Relaxed crystal structures

BeMo3Se4 (P1), relaxed in r2SCAN:
{"group": "P1", "cell": {"a": 6.894, "b": 6.751, "c": 6.802, "alpha": 95.14, "beta": 94.07, "gamma": 90.53}, "sites": [["Be", "1a", 0.35, 0.955, 0.03], ["Be", "1a", 0.1058, 0.07, 0.4725], ["Mo", "1a", 0.2122, 0.4394, 0.5439], ["Mo", "1a", 0.3796, 0.5544, 0.2346], ["Mo", "1a", 0.5211, 0.2514, 0.4044], ["Mo", "1a", 0.7226, 0.5866, 0.4408], ["Mo", "1a", 0.5564, 0.4681, 0.7506], ["Mo", "1a", 0.4229, 0.7715, 0.5767], ["Se", "1a", 0.3504, 0.138, 0.7278], ["Se", "1a", 0.0771, 0.7443, 0.3653], ["Se", "1a", 0.6887, 0.3732, 0.1112], ["Se", "1a", 0.5897, 0.8853, 0.2576], ["Se", "1a", 0.8587, 0.2722, 0.61], ["Se", "1a", 0.241, 0.6574, 0.8816], ["Se", "1a", 0.1775, 0.2098, 0.1896], ["Se", "1a", 0.7498, 0.7912, 0.7761]]}

MgRuSe4 (P21/c), relaxed in r2SCAN:
{"group": "P2_1/c", "cell": {"a": 6.276, "b": 6.174, "c": 6.188, "beta": 89.14}, "sites": [["Ru", "2a", 0, 0, 0], ["Mg", "2d", 0.5, 0, 0.5], ["Se", "4e", 0.3719, 0.398, 0.3976], ["Se", "4e", 0.9047, 0.125, 0.6269]]}

MgOsSe4 (Pna21), relaxed in r2SCAN:
{"group": "Pna2_1", "cell": {"a": 6.215, "b": 12.435, "c": 6.195}, "sites": [["Os", "4a", -0.0053, 0.8729, 0], ["Mg", "4a", 0.0086, 0.3762, 0.0035], ["Se", "4a", 0.3727, 0.0726, 0.398], ["Se", "4a", 0.631, 0.188, 0.6022], ["Se", "4a", 0.3958, 0.5613, 0.3779], ["Se", "4a", 0.5917, 0.6784, 0.6281]]}

MgRuSe4 (Pna21), relaxed in r2SCAN:
{"group": "Pna2_1", "cell": {"a": 6.211, "b": 12.45, "c": 6.2}, "sites": [["Ru", "4a", -0.0039, 0.8734, 0], ["Mg", "4a", 0.0062, 0.3759, 0.0027], ["Se", "4a", 0.3728, 0.0738, 0.3996], ["Se", "4a", 0.6262, 0.1873, 0.6004], ["Se", "4a", 0.3978, 0.5622, 0.3793], ["Se", "4a", 0.5933, 0.6771, 0.6271]]}

Mg13Se7S6 (R-3), relaxed in r2SCAN:
{"group": "R-3", "cell": {"a": 13.637, "c": 9.274}, "sites": [["Se", "3a", 0, 0, 0], ["Se", "18f", 0.2313, 0.3065, 0.0011], ["S", "18f", 0.4603, 0.6155, 0.003], ["Mg", "3b", 0, 0, 0.5], ["Mg", "18f", 0.2264, 0.3056, 0.4956], ["Mg", "18f", 0.4584, 0.6156, 0.4896]]}

Mg13Se7S6 (R-3), relaxed in PBEsol:
{"group": "R-3", "cell": {"a": 13.581, "c": 9.236}, "sites": [["Se", "3a", 0, 0, 0], ["Se", "18f", 0.2311, 0.3059, 0.001], ["S", "18f", 0.4606, 0.6157, 0.0033], ["Mg", "3b", 0, 0, 0.5], ["Mg", "18f", 0.2263, 0.3058, 0.4952], ["Mg", "18f", 0.4583, 0.6156, 0.4889]]}

Mg13Se7S6 (P63), relaxed in r2SCAN:
{"group": "P6_3", "cell": {"a": 14.897, "c": 6.644}, "sites": [["Mg", "2b", "1/3", "2/3", 0], ["Mg", "6c", 0.5622, 0.9681, 0.0023], ["Mg", "6c", 0.1071, 0.3543, 0.0014], ["Mg", "6c", 0.7953, 0.2809, 0.0207], ["Mg", "6c", 0.8789, 0.0518, 0.0196], ["Se", "2b", "1/3", "2/3", 0.389], ["Se", "6c", 0.5675, 0.9766, 0.3889], ["Se", "6c", 0.1006, 0.3535, 0.3895], ["S", "6c", 0.7923, 0.2808, 0.3899], ["S", "6c", 0.877, 0.0528, 0.3916]]}

Mg13Se7S6 (R-3m), relaxed in r2SCAN:
{"group": "R-3m", "cell": {"a": 3.782, "c": 120.479}, "sites": [["Se", "3a", 0, 0, 0], ["S", "6c", 0, 0, 0.0767], ["Se", "6c", 0, 0, 0.1534], ["Se", "6c", 0, 0, 0.2311], ["S", "6c", 0, 0, 0.3078], ["Se", "6c", 0, 0, 0.3845], ["S", "6c", 0, 0, 0.4612], ["Mg", "6c", 0, 0, 0.0379], ["Mg", "6c", 0, 0, 0.1155], ["Mg", "6c", 0, 0, 0.1932], ["Mg", "6c", 0, 0, 0.2689], ["Mg", "6c", 0, 0, 0.3466], ["Mg", "6c", 0, 0, 0.4223], ["Mg", "3b", 0, 0, 0.5]]}
